Relaxed point defects in AlScHfZr (Pmmm)

Each is one defect in a periodic cell, named by the atoms that it adds and removes. Nearby atoms may have rearranged, and its site needn't be the most stable one. Unless it was free, the lattice is the bulk crystal's, which may come from another functional.

One Sc vacancy (Al12Hf12Sc11Zr12), relaxed in r2SCAN:
47
Lattice="-4.3699 8.6759 4.365 -4.3699 -8.6759 4.365 4.3699 -4.3379 8.7301" pbc="T T T"
Hf 0 -2.169 2.183
Zr -2.199 -4.356 2.281
Al 0.019 0.02 4.327
Sc -2.188 -2.117 4.365
Al -4.389 0.022 4.405
Sc -2.185 2.169 4.365
Al -4.389 4.318 4.403
Hf -4.336 -6.517 6.444
Zr -2.176 -4.375 6.439
Zr 2.185 -4.338 6.548
Hf -4.37 -2.169 6.548
Hf -0.001 -2.173 6.517
Zr -2.18 0.021 6.553
Zr -2.173 4.329 6.556
Zr -6.564 0.037 6.657
Hf -4.403 2.179 6.651
Al 0 -8.676 8.73
Sc -2.173 -6.515 8.682
Sc 2.135 -6.546 8.731
Al -4.351 -4.36 8.69
Al -0.016 -4.361 8.69
Al 4.319 -4.386 8.736
Sc -6.552 -2.221 8.73
Sc -2.156 -2.21 8.696
Sc 2.134 -2.176 8.728
Al -4.323 -0.047 8.723
Al 0 0 8.73
Sc -2.134 2.176 8.732
Al -4.319 4.386 8.724
Zr -6.541 0.018 10.814
Hf -4.4 2.155 10.795
Zr -2.175 -8.671 10.926
Hf -4.349 -6.497 10.899
Hf -0.016 -6.508 10.937
Zr -2.185 -4.338 10.913
Zr 2.173 -4.329 10.904
Hf -4.354 -2.167 10.888
Hf -0.021 -2.179 10.926
Zr -2.194 -0.005 10.899
Zr 2.18 -0.021 10.907
Hf 0.001 2.173 10.943
Hf 0.03 -10.831 11.03
Al -0.047 -8.629 13.103
Sc -2.213 -6.465 13.129
Al -4.354 -4.315 13.136
Sc -2.197 -2.161 13.143
Sc -6.505 -2.129 13.094

One Hf vacancy (Al12Hf11Sc12Zr12), relaxed in r2SCAN:
47
Lattice="-4.3699 8.6759 4.365 -4.3699 -8.6759 4.365 4.3699 -4.3379 8.7301" pbc="T T T"
Zr -2.132 -0.026 2.166
Al -4.338 0.019 4.338
Sc -2.079 2.157 4.298
Al -4.33 4.311 4.343
Sc -2.291 -6.495 4.432
Al -0.031 -4.357 4.392
Sc -2.185 -2.169 4.365
Sc 2.17 -2.177 4.362
Al -0.002 -0.086 4.43
Zr -6.49 -4.332 6.542
Hf -4.371 -2.107 6.548
Hf -4.37 2.169 6.548
Zr -2.173 4.314 6.542
Hf -4.369 6.445 6.547
Zr -2.25 -8.682 6.553
Hf -0.044 -6.497 6.559
Zr -2.238 -4.312 6.564
Zr 2.206 -4.336 6.567
Hf 0.011 -2.215 6.609
Zr -2.172 0.009 6.554
Hf 0 2.159 6.609
Al -0.041 -8.651 8.716
Sc -2.314 -6.499 8.658
Al 0 -4.338 8.73
Sc -6.555 -2.169 8.73
Sc -2.196 -2.161 8.746
Al 0.041 -0.025 8.745
Al -4.377 -4.258 8.785
Sc 2.314 -2.177 8.802
Al -4.41 0.027 8.752
Sc -2.196 2.165 8.756
Zr -2.185 -8.676 10.913
Hf -0.011 -6.461 10.851
Zr -2.206 -4.339 10.893
Hf 0.044 -2.178 10.901
Hf -4.402 -2.116 10.941
Zr -2.185 0 10.913
Hf 0.032 2.116 10.884
Al 0.002 -8.59 13.03
Al 0.007 4.258 13.04
Sc -2.17 -6.499 13.098
Al -4.37 -4.338 13.095
Sc -2.174 -2.165 13.07
Sc -2.174 2.161 13.08
Hf -4.37 -2.159 15.216
Zr -2.197 -4.314 15.284
Zr -2.198 -0.009 15.272

One Zr vacancy (Al12Hf12Sc12Zr11), relaxed in r2SCAN:
47
Lattice="-4.3699 8.6759 4.365 -4.3699 -8.6759 4.365 4.3699 -4.3379 8.7301" pbc="T T T"
Zr -2.14 -4.34 2.239
Hf -0.017 -2.115 2.186
Al -4.36 -4.365 4.388
Al 0 -4.338 4.365
Sc -2.195 -2.168 4.363
Al -0.058 -0.001 4.392
Sc -2.19 2.168 4.362
Al -4.355 4.367 4.394
Zr -2.184 -4.356 6.543
Hf 0.011 -2.154 6.521
Zr -2.185 0 6.548
Hf -4.394 -6.547 6.554
Zr -6.535 -4.334 6.576
Hf -4.385 -2.161 6.579
Hf -4.38 2.154 6.574
Zr -2.186 4.356 6.552
Sc -2.178 -10.736 8.65
Sc -2.182 -6.615 8.652
Sc 2.185 -6.507 8.73
Al -0.015 -4.367 8.701
Al -4.37 -4.338 8.73
Al 4.295 -4.331 8.685
Sc -2.18 -2.168 8.733
Sc 2.181 -2.168 8.742
Al -4.312 0.001 8.703
Al 0.008 0.006 8.731
Sc -2.175 2.168 8.732
Sc -6.558 -2.061 8.809
Sc -6.562 2.06 8.81
Hf 0 -10.845 10.913
Hf -4.355 -6.515 10.881
Hf -0.015 -6.538 10.89
Zr -2.204 -4.342 10.885
Zr 2.128 -4.345 10.914
Hf 0 -2.169 10.913
Hf -4.345 -2.129 10.906
Zr -2.128 0.007 10.912
Hf -4.352 2.115 10.909
Hf 0.015 2.2 10.935
Zr -2.23 4.34 10.856
Zr -2.181 -8.683 10.965
Sc -2.185 -6.507 13.095
Al -4.38 -4.311 13.073
Al -0.008 -4.344 13.094
Sc -2.181 -2.17 13.083
Al -4.295 -0.007 13.141
Zr -2.189 -4.331 15.226

One Al vacancy (Al11Hf12Sc12Zr12), relaxed in r2SCAN:
47
Lattice="-4.3699 8.6759 4.365 -4.3699 -8.6759 4.365 4.3699 -4.3379 8.7301" pbc="T T T"
Zr -2.185 -4.338 2.183
Zr -2.21 -0.002 2.238
Zr -2.185 4.338 2.183
Hf -0.005 -2.206 2.251
Sc -2.201 -6.515 4.367
Al -4.369 -4.359 4.367
Al -0.003 -4.348 4.373
Sc -2.194 -2.172 4.383
Sc 2.185 -2.169 4.365
Al -4.37 0 4.365
Al 0 -0.001 4.365
Sc -2.194 2.169 4.378
Hf 0 -6.507 6.548
Hf -4.382 -2.161 6.546
Hf -4.382 2.159 6.542
Hf 0 2.169 6.548
Zr -2.189 4.342 6.548
Zr -2.167 -8.67 6.594
Hf -4.373 -6.467 6.619
Zr -2.196 -4.341 6.565
Hf 0.011 -2.177 6.55
Zr -2.183 -0.005 6.556
Al 0.003 -8.666 8.722
Sc -2.181 -6.496 8.743
Al -4.382 -4.327 8.736
Al 0.033 -4.34 8.731
Sc -6.574 -2.155 8.727
Sc -2.185 -2.169 8.73
Sc 2.204 -2.183 8.733
Al -4.403 0.002 8.729
Al 0.012 -0.011 8.724
Sc -2.189 2.158 8.718
Hf 0.003 2.129 10.841
Zr -2.181 -8.68 10.913
Hf 0.012 -6.497 10.918
Zr -2.187 -4.333 10.904
Hf -4.381 -2.161 10.91
Hf 0.012 -2.177 10.914
Zr -2.174 0.003 10.895
Zr -2.203 4.332 10.866
Sc -2.176 -6.507 13.082
Al -4.37 -4.337 13.096
Sc -2.176 -2.166 13.077
Al -0.001 0.021 13.093
Sc -2.169 2.177 13.093
Zr -2.159 -4.336 15.222
Hf -4.364 -2.132 15.209
